Relaxed structures from a DFT study of N on O's site in amorphous Ga2O3

They can include metastable forms and reference structures, such as a clean host or a free molecule. Learned potentials proposed many of the starting structures, and made any amorphous part.

A periodic cell (Ga72NO107, charge +1), relaxed in r2SCAN:
180
Lattice="12.8193 0 0 0 12.8193 0 0 0 12.8193" pbc="T T T"
O 3.822 8.01 0.07
Ga 8.237 9.402 0.076
O 12.058 9.672 0.055
O 10.604 2.288 0.287
Ga 11.495 3.885 0.352
O 2.823 12.704 0.449
O 8.081 3.837 0.53
Ga 6.504 1.777 0.64
O 5.728 0.086 0.658
O 1.723 9.826 0.697
O 8.12 11.157 0.686
Ga 1.605 1.208 0.765
Ga 1.83 4.669 0.912
Ga 4.752 6.491 0.933
O 10.486 12.232 0.872
O 0.473 7.338 1.008
Ga 3.012 11.068 1.236
O 8.548 8.2 1.347
O 0.083 0.345 1.446
O 6.548 5.588 1.361
Ga 11.483 6.815 1.369
O 2.011 2.861 1.508
Ga 11.164 1.104 1.595
O 10.992 5.089 1.708
Ga 0.178 9.14 1.806
O 3.515 5.518 1.865
O 4.764 10.72 1.934
Ga 7.34 7.121 2.042
O 5.604 7.827 2.065
Ga 9.071 11.986 2.145
Ga 7.296 4.037 2.276
O 6.569 2.326 2.369
O 12.021 2.805 2.465
O 11.437 8.202 2.545
Ga 5.53 12.404 2.53
O 1.011 5.033 2.63
O 12.365 10.572 2.84
O 4.307 1.017 2.865
O 9.817 0.781 2.952
O 2.317 11.37 2.986
O 7.3 12.209 3.038
Ga 1.022 3.013 3.092
O 1.528 8.42 3.076
Ga 5.322 9.342 3.059
Ga 0.453 12.185 3.051
Ga 10.776 3.943 3.346
O 8.837 3.991 3.318
O 1.572 1.02 3.478
Ga 1.417 6.616 3.531
O 9.427 10.732 3.494
Ga 5.077 2.568 3.578
O 5.754 4.393 3.622
Ga 4.046 5.158 3.62
Ga 10.872 9.537 3.739
O 7.809 6.661 3.771
Ga 3.147 0.056 4.053
O 6.913 9.442 4.056
Ga 2.269 9.702 4.13
O 3.407 3.47 4.156
O 4.048 9.107 4.35
Ga 7.814 11.046 4.441
O 4.824 12.028 4.496
O 12.363 0.043 4.582
Ga 8.67 5.257 4.641
O 2.982 6.342 4.564
O 10.541 5.396 4.668
Ga 9.689 1.236 4.763
Ga 8.052 8.153 4.84
O 10.886 2.691 4.886
O 9.867 8.254 4.873
O 0.912 3.088 4.965
O 0.436 6.813 5.159
Ga 0.793 1.199 5.338
O 5.684 2.031 5.271
O 1.499 10.816 5.257
O 11.571 9.994 5.453
Ga 5.807 0.247 5.668
O 2.483 0.531 5.809
O 8.37 2.072 5.782
Ga 2.536 3.541 5.79
O 7.381 12.162 5.849
Ga 11.642 6.276 5.855
Ga 11.706 11.766 5.904
O 10.036 12.587 5.945
O 7.569 4.899 6.028
Ga 4.249 8.677 6.147
Ga 6.587 3.297 6.27
O 8.582 9.964 6.338
Ga 1.912 6.787 6.375
O 2.434 8.587 6.447
Ga 11.602 3.153 6.503
O 7.297 7.615 6.462
Ga 10.353 9.155 6.588
O 12.331 4.796 6.801
O 5.502 9.822 6.828
O 2.348 5.025 6.916
O 12.808 1.805 6.981
O 5.207 4.473 6.986
Ga 6.318 6.041 6.984
Ga 1.519 10.533 7.012
O 4.742 7.189 7.172
O 10.871 7.39 7.178
Ga 8.773 11.755 7.226
O 3.173 2.601 7.273
O 0.11 11.825 7.288
O 4.98 0.219 7.38
Ga 7.215 9.243 7.441
Ga 3.148 0.724 7.529
Ga 8.832 2.086 7.561
O 3.114 11.226 7.817
O 10.354 3.081 7.907
Ga 5.261 11.309 7.913
O 7.229 2.857 7.989
O 10.479 10.505 7.986
O 0.915 6.851 8.119
Ga 3.661 4.147 8.268
O 7.194 11.097 8.319
O 8.89 0.425 8.356
Ga 0.583 5.025 8.363
Ga 0.17 1.237 8.719
O 0.817 9.906 8.695
O 6.737 5.803 8.818
Ga 10.903 6.827 8.95
Ga 12.046 11.072 8.878
Ga 4.28 7.309 8.961
O 1.947 0.671 9.053
O 11.645 0.095 9.184
O 7.582 8.778 9.218
O 1.717 3.994 9.342
Ga 6.66 3.976 9.306
O 2.924 8.473 9.326
O 11.74 5.216 9.351
O 3.637 5.686 9.424
Ga 0.937 8.18 9.398
Ga 3.093 10.282 9.407
O 4.908 3.367 9.58
O 4.978 10.518 9.592
Ga 10.89 3.57 9.748
Ga 10.015 0.547 9.812
O 9.325 6.645 9.835
O 12.457 2.579 9.919
O 11.816 8.134 9.894
Ga 7.365 7.099 10.016
Ga 6.847 10.334 10.063
O 9.667 2.248 10.335
O 5.439 7.729 10.3
O 7.6 3.909 10.843
Ga 2.388 0.208 10.881
O 4.199 0.71 10.892
O 12.302 11.054 10.851
Ga 1.116 3.189 10.972
O 6.703 11.979 11.009
N 2.577 11.08 11.07
O 9.622 12.145 11.083
Ga 4.475 2.523 11.156
Ga 3.519 5.215 11.185
O 1.172 8.463 11.248
O 2.964 3.486 11.595
O 10.33 4.351 11.612
Ga 9.468 5.978 11.566
Ga 11.216 8.524 11.6
O 1.295 1.403 11.72
Ga 4.942 8.799 11.697
O 7.694 6.467 11.785
O 6.65 9.466 11.85
O 9.708 9.618 11.759
Ga 0.871 10.225 11.829
O 3.803 10.749 11.933
Ga 5.085 12.242 11.895
Ga 9.017 2.821 12.029
O 5.064 5.63 12.097
Ga 8.123 12.368 12.118
Ga 10.861 11.176 12.189
Ga 6.751 4.763 12.306
O 2.242 5.895 12.332
O 5.588 2.996 12.493
O 0.366 4.057 12.507
O 10.752 6.979 12.477
O 8.041 1.286 12.588
Ga 1.935 7.675 12.723

A periodic cell (Ga72NO107, charge +1), relaxed in HSE06:
180
Lattice="12.8193 0 0 0 12.8193 0 0 0 12.8193" pbc="T T T"
O 3.823 8 0.056
Ga 8.235 9.417 0.069
O 12.065 9.676 0.053
O 10.595 2.307 0.299
Ga 11.486 3.9 0.34
O 8.067 3.834 0.523
O 2.814 12.705 0.468
Ga 6.502 1.781 0.635
O 5.72 0.093 0.656
O 1.724 9.834 0.704
O 8.13 11.17 0.672
Ga 1.597 1.207 0.759
Ga 1.825 4.667 0.92
Ga 4.753 6.482 0.933
O 10.489 12.241 0.863
O 0.472 7.348 1.004
Ga 3.003 11.075 1.249
O 8.519 8.208 1.33
O 6.553 5.599 1.357
Ga 11.485 6.826 1.365
O 0.078 0.364 1.463
O 1.99 2.858 1.509
Ga 11.158 1.114 1.592
O 11.011 5.098 1.705
Ga 0.179 9.144 1.807
O 3.52 5.508 1.859
O 4.752 10.725 1.949
Ga 7.327 7.132 2.046
O 5.591 7.829 2.07
Ga 9.078 11.99 2.135
Ga 7.291 4.043 2.267
O 6.566 2.334 2.358
O 12.009 2.812 2.481
O 11.431 8.214 2.535
Ga 5.526 12.41 2.525
O 1.021 5.035 2.633
O 12.368 10.575 2.838
O 4.315 1.023 2.877
O 9.826 0.775 2.954
O 2.312 11.371 3.002
O 7.296 12.21 3.019
Ga 1.003 3.01 3.09
O 1.516 8.415 3.087
Ga 5.31 9.342 3.065
Ga 0.449 12.188 3.056
O 8.836 4.017 3.303
Ga 10.77 3.953 3.347
O 1.572 1.017 3.485
Ga 1.424 6.612 3.544
O 9.418 10.734 3.481
Ga 5.09 2.571 3.587
O 5.754 4.395 3.605
Ga 4.044 5.15 3.61
Ga 10.867 9.543 3.735
O 7.813 6.679 3.769
Ga 3.149 0.062 4.052
O 6.907 9.45 4.056
Ga 2.266 9.698 4.131
O 3.429 3.47 4.173
O 4.041 9.104 4.357
Ga 7.805 11.055 4.414
O 4.826 12.042 4.493
O 12.377 0.036 4.596
Ga 8.667 5.272 4.631
O 2.99 6.333 4.556
O 10.538 5.397 4.676
Ga 9.704 1.232 4.764
Ga 8.046 8.166 4.844
O 10.884 2.697 4.892
O 9.855 8.274 4.873
O 0.927 3.082 4.961
O 0.439 6.792 5.169
Ga 0.803 1.198 5.337
O 5.706 2.032 5.275
O 1.497 10.787 5.274
O 11.558 10.001 5.444
Ga 5.806 0.247 5.672
O 2.486 0.527 5.812
O 8.384 2.064 5.78
Ga 2.537 3.557 5.787
O 7.381 12.159 5.831
Ga 11.647 6.261 5.866
Ga 11.708 11.761 5.913
O 10.04 12.582 5.944
O 7.566 4.904 6.013
Ga 4.248 8.66 6.15
Ga 6.597 3.303 6.274
Ga 1.901 6.781 6.39
O 8.585 9.968 6.361
Ga 11.606 3.143 6.507
O 7.295 7.624 6.46
O 2.444 8.56 6.465
Ga 10.355 9.158 6.587
O 12.337 4.783 6.809
O 5.492 9.814 6.827
O 2.366 5.032 6.916
O 12.813 1.799 6.978
O 5.225 4.474 6.997
Ga 6.333 6.044 6.991
Ga 1.525 10.537 7.025
O 4.762 7.189 7.186
O 10.875 7.387 7.174
Ga 8.754 11.758 7.208
O 3.171 2.616 7.271
O 0.109 11.814 7.296
O 4.966 0.204 7.373
Ga 7.207 9.251 7.441
Ga 3.154 0.751 7.522
Ga 8.838 2.077 7.555
O 3.118 11.2 7.833
O 10.361 3.061 7.908
Ga 5.227 11.292 7.914
O 7.246 2.861 7.983
O 10.503 10.486 7.988
O 0.908 6.843 8.132
O 8.902 0.417 8.347
Ga 3.681 4.158 8.258
O 7.168 11.103 8.313
Ga 0.566 5.026 8.383
Ga 0.171 1.23 8.713
O 0.83 9.903 8.705
O 6.765 5.795 8.813
Ga 10.902 6.837 8.948
Ga 12.05 11.062 8.885
O 1.953 0.67 9.04
Ga 4.277 7.303 8.964
O 11.656 0.088 9.193
O 7.566 8.786 9.216
Ga 6.666 3.972 9.3
O 11.715 5.212 9.341
O 2.924 8.459 9.343
O 1.708 4.016 9.358
O 3.655 5.674 9.432
Ga 0.937 8.178 9.405
Ga 3.078 10.266 9.424
O 4.918 3.357 9.569
O 4.966 10.502 9.597
Ga 10.893 3.558 9.744
Ga 10.021 0.54 9.806
O 9.33 6.672 9.838
O 12.467 2.579 9.905
O 11.826 8.12 9.907
Ga 7.371 7.101 10.007
Ga 6.827 10.338 10.054
O 9.684 2.239 10.343
O 5.445 7.716 10.295
O 7.597 3.896 10.839
Ga 2.388 0.207 10.865
O 4.193 0.711 10.898
O 12.302 11.046 10.855
Ga 1.117 3.188 10.973
O 6.691 11.972 11.016
Ga 4.479 2.522 11.144
N 2.587 11.085 11.085
O 9.62 12.149 11.081
Ga 3.516 5.207 11.191
O 1.179 8.468 11.252
O 2.969 3.478 11.583
O 10.324 4.357 11.608
Ga 9.471 5.987 11.558
Ga 11.22 8.53 11.605
O 1.302 1.398 11.713
Ga 4.956 8.775 11.694
O 7.696 6.451 11.766
O 6.648 9.465 11.843
O 9.717 9.624 11.768
Ga 0.877 10.226 11.834
O 3.785 10.771 11.924
Ga 5.076 12.245 11.899
Ga 9.01 2.824 12.024
O 5.061 5.62 12.102
Ga 8.12 12.375 12.103
Ga 10.861 11.179 12.186
Ga 6.751 4.762 12.296
O 2.242 5.886 12.339
O 5.591 2.989 12.478
O 0.362 4.05 12.506
O 10.745 6.988 12.478
O 8.034 1.288 12.578
Ga 1.933 7.667 12.718

A periodic cell (Ga72NO107, net moment 1 μB), relaxed in r2SCAN:
180
Lattice="12.8193 0 0 0 12.8193 0 0 0 12.8193" pbc="T T T"
O 3.852 7.947 0.104
Ga 8.297 9.378 0.113
O 12.077 9.69 0.096
O 10.631 2.297 0.275
Ga 11.51 3.901 0.333
O 2.823 12.643 0.35
O 8.097 3.826 0.533
Ga 6.512 1.766 0.642
O 1.767 9.776 0.626
O 5.764 0.078 0.672
Ga 1.65 1.182 0.74
O 8.157 11.146 0.71
Ga 1.856 4.672 0.891
Ga 4.775 6.473 0.924
O 10.51 12.237 0.871
O 0.512 7.323 1.012
Ga 3.15 10.977 1.088
Ga 11.511 6.835 1.337
O 0.113 0.347 1.422
O 6.569 5.577 1.371
O 8.606 8.177 1.389
O 2.03 2.85 1.48
Ga 11.197 1.111 1.582
O 11.009 5.106 1.69
O 3.555 5.472 1.849
Ga 0.231 9.138 1.793
O 4.827 10.718 2.037
Ga 7.37 7.106 2.051
O 5.644 7.822 2.067
Ga 9.097 11.999 2.155
Ga 7.31 4.033 2.279
O 6.577 2.33 2.368
O 12.043 2.814 2.451
O 11.482 8.2 2.543
Ga 5.573 12.395 2.548
O 1.04 5.027 2.612
O 12.418 10.566 2.838
O 9.842 0.801 2.938
O 4.338 1.001 2.869
O 2.374 11.348 2.893
Ga 0.515 12.176 3.01
Ga 1.05 3.016 3.065
O 1.569 8.431 3.069
Ga 5.371 9.32 3.095
O 7.344 12.226 3.071
O 8.853 3.993 3.315
Ga 10.794 3.957 3.327
O 1.611 1.001 3.452
Ga 1.441 6.622 3.506
O 9.472 10.744 3.499
Ga 5.092 2.558 3.584
O 5.783 4.389 3.646
Ga 4.073 5.152 3.609
Ga 10.916 9.544 3.719
O 7.825 6.654 3.787
Ga 3.17 0.018 4.044
O 3.427 3.463 4.137
O 6.964 9.446 4.062
Ga 2.331 9.738 4.083
O 4.082 9.079 4.368
O 12.395 0.042 4.538
O 2.999 6.332 4.541
Ga 7.86 11.049 4.468
O 4.845 12.036 4.535
Ga 9.697 1.251 4.748
Ga 8.678 5.245 4.652
O 10.551 5.399 4.657
Ga 8.082 8.152 4.845
O 10.897 2.704 4.865
O 0.935 3.088 4.935
O 9.9 8.26 4.854
O 0.447 6.814 5.131
O 1.618 10.873 5.24
Ga 0.813 1.202 5.308
O 5.702 2.045 5.284
O 11.605 10.005 5.445
Ga 5.829 0.26 5.691
O 2.51 0.577 5.795
O 8.387 2.09 5.772
Ga 2.553 3.557 5.768
Ga 11.652 6.292 5.832
Ga 11.721 11.789 5.866
O 7.408 12.181 5.868
O 10.049 12.597 5.918
O 7.595 4.918 6.06
Ga 4.243 8.692 6.178
Ga 6.582 3.333 6.274
O 8.571 9.96 6.294
Ga 1.91 6.8 6.364
O 2.429 8.591 6.431
Ga 11.595 3.167 6.486
O 7.298 7.628 6.458
Ga 10.359 9.165 6.554
O 12.338 4.804 6.778
O 5.495 9.857 6.83
O 12.792 1.81 6.942
O 2.365 5.042 6.89
O 5.219 4.517 6.987
Ga 6.325 6.077 7.025
Ga 1.53 10.553 7
O 3.216 2.648 7.25
O 4.762 7.242 7.244
O 10.861 7.395 7.154
Ga 8.799 11.75 7.236
O 0.108 11.872 7.263
O 4.989 0.242 7.397
Ga 7.203 9.263 7.427
Ga 3.168 0.779 7.512
Ga 8.831 2.091 7.554
O 10.351 3.091 7.895
O 10.42 10.544 7.934
O 3.104 11.23 7.855
Ga 5.243 11.329 7.932
O 7.229 2.867 7.987
O 0.924 6.846 8.095
O 8.939 0.433 8.348
Ga 3.659 4.196 8.262
O 7.205 11.101 8.323
Ga 0.57 5.037 8.352
O 0.665 9.834 8.534
Ga 0.17 1.238 8.675
Ga 12.004 11.046 8.836
O 6.721 5.824 8.862
Ga 10.864 6.82 8.924
O 1.969 0.796 9.005
Ga 4.269 7.384 9.034
O 7.549 8.771 9.193
O 11.703 0.076 9.259
O 1.73 4.036 9.329
Ga 6.661 3.987 9.312
O 11.72 5.217 9.321
O 2.887 8.546 9.306
O 3.656 5.726 9.432
Ga 0.916 8.194 9.359
Ga 3.12 10.342 9.501
O 4.907 3.379 9.573
O 4.978 10.586 9.626
Ga 10.894 3.571 9.737
Ga 10.043 0.539 9.823
O 9.297 6.656 9.825
O 11.804 8.095 9.85
O 12.476 2.602 9.87
Ga 7.309 7.138 10.077
Ga 6.871 10.332 10.077
O 9.693 2.243 10.338
O 5.405 7.804 10.393
Ga 2.349 0.269 10.835
O 7.615 3.884 10.839
O 12.079 10.801 10.768
N 2.071 11.231 10.793
O 4.191 0.671 10.891
Ga 1.126 3.214 10.951
O 6.719 11.974 11.018
Ga 4.483 2.492 11.135
O 9.595 12.153 11.089
Ga 3.549 5.215 11.183
O 1.121 8.434 11.227
Ga 11.272 8.568 11.55
O 2.982 3.483 11.569
O 10.337 4.364 11.603
Ga 9.495 6.008 11.551
O 1.283 1.452 11.717
O 7.714 6.449 11.808
O 6.818 9.374 11.812
O 9.728 9.599 11.776
Ga 0.792 10.209 11.798
Ga 5.008 8.915 11.854
Ga 5.087 12.183 11.92
Ga 9.033 2.817 12.029
O 5.099 5.594 12.093
Ga 8.105 12.364 12.142
O 4.205 10.582 12.207
Ga 10.806 11.16 12.188
Ga 6.778 4.744 12.303
O 2.263 5.898 12.317
O 10.793 7.012 12.442
O 5.601 2.966 12.471
O 0.377 4.084 12.486
O 8.069 1.283 12.615
Ga 1.968 7.699 12.704

A periodic cell (Ga72NO107, net moment 1 μB), relaxed in HSE06:
180
Lattice="12.8193 0 0 0 12.8193 0 0 0 12.8193" pbc="T T T"
O 3.852 7.938 0.095
Ga 8.289 9.396 0.107
O 12.078 9.688 0.087
O 10.623 2.314 0.287
Ga 11.503 3.913 0.325
O 2.808 12.641 0.357
O 8.086 3.83 0.525
Ga 6.509 1.769 0.637
O 1.765 9.781 0.629
O 5.758 0.084 0.67
Ga 1.641 1.181 0.736
O 8.165 11.163 0.696
Ga 1.853 4.669 0.9
Ga 4.774 6.469 0.923
O 10.513 12.243 0.863
O 0.507 7.334 1.002
Ga 3.145 10.982 1.09
Ga 11.511 6.843 1.333
O 0.107 0.365 1.439
O 6.574 5.591 1.368
O 8.571 8.192 1.378
O 2.011 2.848 1.481
Ga 11.191 1.118 1.581
O 11.027 5.113 1.69
O 3.561 5.462 1.844
Ga 0.231 9.139 1.792
O 4.816 10.722 2.049
Ga 7.354 7.119 2.058
O 5.627 7.821 2.08
Ga 9.103 12.001 2.148
Ga 7.306 4.041 2.27
O 6.578 2.34 2.357
O 12.032 2.822 2.466
O 11.474 8.209 2.532
Ga 5.572 12.398 2.542
O 1.051 5.032 2.616
O 12.421 10.567 2.833
O 9.85 0.794 2.941
O 4.351 1.008 2.877
O 2.37 11.35 2.907
Ga 0.515 12.176 3.013
Ga 1.032 3.014 3.062
O 1.558 8.424 3.078
Ga 5.358 9.322 3.103
O 7.344 12.225 3.057
O 8.852 4.018 3.303
Ga 10.788 3.965 3.329
O 1.614 0.999 3.456
Ga 1.45 6.618 3.523
O 9.464 10.743 3.488
Ga 5.109 2.561 3.591
O 5.785 4.391 3.629
Ga 4.074 5.144 3.599
Ga 10.91 9.547 3.713
O 7.83 6.67 3.786
Ga 3.177 0.027 4.037
O 6.955 9.452 4.065
Ga 2.325 9.737 4.08
O 3.452 3.464 4.154
O 4.073 9.083 4.378
O 12.41 0.037 4.548
O 3.01 6.323 4.534
Ga 7.854 11.055 4.45
O 4.85 12.051 4.53
Ga 8.674 5.259 4.645
O 10.546 5.399 4.669
Ga 9.712 1.246 4.75
Ga 8.075 8.164 4.849
O 10.897 2.708 4.87
O 0.953 3.081 4.931
O 9.889 8.272 4.853
O 0.451 6.793 5.143
Ga 0.826 1.199 5.306
O 5.725 2.046 5.287
O 1.6 10.838 5.253
O 11.59 10.009 5.436
Ga 5.834 0.259 5.69
O 2.514 0.566 5.795
O 8.402 2.082 5.77
Ga 2.558 3.57 5.766
Ga 11.656 6.276 5.845
Ga 11.727 11.784 5.867
O 7.41 12.175 5.857
O 10.056 12.591 5.914
O 7.589 4.922 6.046
Ga 4.24 8.681 6.184
Ga 6.588 3.339 6.28
O 8.569 9.957 6.305
Ga 1.9 6.793 6.383
Ga 11.601 3.154 6.49
O 7.295 7.632 6.457
O 2.436 8.565 6.45
Ga 10.357 9.166 6.547
O 12.344 4.79 6.787
O 5.487 9.849 6.835
O 12.801 1.803 6.939
O 2.382 5.048 6.89
O 5.233 4.518 7
Ga 6.334 6.08 7.032
Ga 1.528 10.55 7.011
O 3.212 2.657 7.248
O 10.867 7.394 7.153
Ga 8.799 11.744 7.227
O 4.777 7.244 7.258
O 0.103 11.859 7.269
O 4.979 0.229 7.386
Ga 7.196 9.266 7.426
Ga 3.171 0.796 7.504
Ga 8.836 2.082 7.547
O 10.359 3.07 7.895
O 10.426 10.538 7.928
O 3.103 11.207 7.86
Ga 5.23 11.32 7.929
O 7.246 2.874 7.983
O 0.916 6.838 8.11
O 8.947 0.427 8.34
Ga 3.671 4.202 8.259
O 7.193 11.1 8.318
Ga 0.554 5.036 8.373
O 0.663 9.829 8.54
Ga 0.174 1.231 8.671
Ga 12.002 11.042 8.838
O 6.738 5.82 8.862
Ga 10.863 6.83 8.926
O 1.975 0.788 8.997
Ga 4.269 7.377 9.04
O 7.534 8.774 9.191
O 11.707 0.075 9.255
Ga 6.664 3.984 9.308
O 1.723 4.053 9.342
O 11.697 5.214 9.313
O 2.888 8.537 9.312
O 3.671 5.717 9.442
Ga 0.917 8.194 9.364
Ga 3.119 10.33 9.502
O 4.915 3.369 9.564
O 4.972 10.588 9.627
Ga 10.898 3.56 9.732
Ga 10.047 0.538 9.815
O 9.302 6.678 9.828
O 12.486 2.604 9.858
O 11.81 8.084 9.87
Ga 7.306 7.142 10.073
Ga 6.858 10.332 10.07
O 9.708 2.238 10.346
O 5.403 7.806 10.395
Ga 2.354 0.271 10.829
O 7.613 3.878 10.835
O 12.085 10.81 10.771
N 2.072 11.23 10.793
O 4.189 0.67 10.903
Ga 1.127 3.214 10.954
O 6.719 11.969 11.02
Ga 4.487 2.49 11.127
O 9.6 12.163 11.086
Ga 3.546 5.208 11.191
O 1.138 8.437 11.227
Ga 9.492 6.011 11.543
O 2.987 3.476 11.558
O 10.332 4.369 11.601
Ga 11.26 8.569 11.558
O 1.289 1.45 11.711
O 7.712 6.437 11.79
O 6.814 9.379 11.805
O 9.73 9.609 11.784
Ga 0.79 10.201 11.799
Ga 5.006 8.917 11.855
Ga 5.09 12.178 11.922
Ga 9.027 2.821 12.027
O 5.096 5.584 12.098
Ga 8.109 12.374 12.129
O 4.211 10.583 12.213
Ga 10.807 11.165 12.182
Ga 6.776 4.743 12.294
O 2.263 5.89 12.326
O 10.775 7.017 12.448
O 5.606 2.959 12.458
O 0.374 4.078 12.487
O 8.062 1.289 12.604
Ga 1.967 7.693 12.702

A periodic cell (Ga72NO107, charge -1), relaxed in r2SCAN:
180
Lattice="12.8193 0 0 0 12.8193 0 0 0 12.8193" pbc="T T T"
O 3.865 7.934 0.089
Ga 8.296 9.364 0.137
O 12.13 9.776 0.122
O 10.638 2.313 0.278
Ga 11.516 3.921 0.31
O 2.926 12.652 0.449
O 8.085 3.814 0.534
Ga 6.522 1.783 0.638
O 1.808 9.736 0.643
O 5.806 0.081 0.683
Ga 1.7 1.159 0.723
O 8.162 11.139 0.729
Ga 1.865 4.662 0.855
Ga 4.78 6.474 0.91
O 10.514 12.253 0.882
O 0.527 7.33 1.034
Ga 3.173 10.949 1.103
Ga 11.515 6.869 1.306
O 0.137 0.354 1.416
O 6.574 5.583 1.37
O 8.597 8.163 1.416
O 2.037 2.845 1.458
Ga 11.217 1.121 1.578
O 11.022 5.129 1.669
O 3.575 5.446 1.82
Ga 0.246 9.164 1.791
Ga 7.356 7.106 2.082
O 5.629 7.812 2.094
O 4.843 10.725 2.08
Ga 9.102 12.017 2.163
Ga 7.309 4.04 2.281
O 6.585 2.336 2.371
O 12.05 2.822 2.448
O 11.473 8.232 2.519
O 1.057 5.021 2.585
Ga 5.589 12.402 2.55
O 9.854 0.817 2.941
O 4.358 1 2.888
O 12.431 10.58 2.858
O 2.377 11.339 2.929
Ga 1.064 3.019 3.043
Ga 0.531 12.186 3.011
O 1.555 8.441 3.097
Ga 5.372 9.32 3.117
O 7.357 12.242 3.088
O 8.858 4.008 3.305
Ga 10.801 3.971 3.309
O 1.624 1.009 3.451
Ga 1.445 6.622 3.479
O 9.48 10.76 3.505
Ga 5.113 2.554 3.598
Ga 4.087 5.15 3.581
O 5.803 4.394 3.654
Ga 10.93 9.565 3.719
O 7.819 6.66 3.815
Ga 3.183 0.013 4.044
O 3.448 3.461 4.115
O 6.974 9.449 4.064
Ga 2.317 9.734 4.127
O 4.079 9.077 4.38
O 12.407 0.05 4.544
O 3.005 6.318 4.507
Ga 7.869 11.053 4.476
O 10.554 5.407 4.639
O 4.854 12.037 4.56
Ga 8.681 5.245 4.657
Ga 9.709 1.254 4.753
O 9.915 8.271 4.846
O 10.896 2.719 4.855
O 0.952 3.103 4.918
Ga 8.094 8.166 4.865
O 0.45 6.797 5.111
Ga 0.825 1.22 5.296
O 5.717 2.042 5.301
O 1.598 10.875 5.278
O 11.605 10.028 5.455
Ga 5.836 0.252 5.718
Ga 2.571 3.581 5.739
O 2.517 0.585 5.79
O 8.398 2.094 5.779
Ga 11.656 6.29 5.817
Ga 11.742 11.808 5.889
O 7.429 12.193 5.875
O 10.064 12.613 5.933
O 7.618 4.918 6.079
Ga 4.245 8.681 6.185
Ga 6.591 3.341 6.283
O 8.56 9.949 6.281
Ga 1.898 6.797 6.359
O 2.432 8.57 6.407
Ga 11.584 3.167 6.484
O 7.298 7.632 6.472
Ga 10.365 9.169 6.551
O 12.337 4.8 6.765
O 5.492 9.861 6.815
O 12.776 1.808 6.921
O 2.382 5.051 6.869
O 5.235 4.531 6.99
Ga 6.333 6.086 7.046
Ga 1.521 10.561 7.037
O 10.845 7.378 7.131
O 3.259 2.68 7.208
Ga 8.801 11.741 7.25
O 4.769 7.254 7.273
O 0.109 11.929 7.315
O 4.981 0.227 7.412
Ga 7.192 9.278 7.438
Ga 3.185 0.83 7.494
Ga 8.829 2.076 7.563
O 10.346 3.081 7.893
O 10.392 10.556 7.917
O 3.103 11.185 7.883
Ga 5.152 11.292 7.945
O 7.226 2.853 7.996
O 0.934 6.82 8.085
Ga 3.653 4.212 8.262
Ga 0.569 5.02 8.345
O 7.186 11.101 8.325
O 8.956 0.424 8.365
O 0.516 9.719 8.37
Ga 0.159 1.149 8.628
O 6.728 5.813 8.877
Ga 10.851 6.778 8.894
Ga 11.987 10.995 8.857
O 1.989 0.874 8.95
Ga 4.236 7.422 9.05
O 7.538 8.775 9.199
O 1.745 4.029 9.308
Ga 6.651 3.977 9.319
O 11.719 5.181 9.305
Ga 0.892 8.189 9.341
O 2.842 8.57 9.322
O 11.721 0.022 9.354
O 3.654 5.744 9.429
O 4.892 3.382 9.574
Ga 3.059 10.38 9.608
O 4.954 10.54 9.641
Ga 10.915 3.537 9.731
O 12.496 2.564 9.829
O 9.287 6.638 9.798
O 11.808 8.016 9.813
Ga 10.043 0.509 9.856
Ga 7.302 7.143 10.083
Ga 6.846 10.348 10.082
O 9.714 2.226 10.351
O 5.395 7.797 10.402
Ga 2.291 0.214 10.747
O 11.919 10.588 10.727
N 1.891 11.273 10.682
O 7.612 3.858 10.841
O 4.149 0.673 10.89
Ga 1.135 3.18 10.923
O 6.664 11.979 11.039
Ga 4.453 2.484 11.137
O 9.552 12.133 11.115
Ga 3.55 5.234 11.18
O 1.054 8.442 11.234
Ga 9.536 6.054 11.538
Ga 11.348 8.651 11.486
O 2.974 3.509 11.572
O 10.332 4.379 11.6
O 1.327 1.44 11.71
O 7.737 6.443 11.804
O 6.846 9.354 11.804
O 9.735 9.567 11.839
Ga 0.82 10.266 11.777
Ga 5.028 8.924 11.863
Ga 9.036 2.82 12.028
Ga 5.015 12.21 11.963
O 5.113 5.589 12.082
Ga 10.768 11.14 12.217
Ga 8.047 12.355 12.161
Ga 6.792 4.748 12.294
O 2.26 5.923 12.308
O 4.268 10.563 12.283
O 10.844 7.063 12.4
O 5.586 2.958 12.465
O 0.381 4.076 12.453
O 8.079 1.284 12.619
Ga 1.963 7.735 12.699
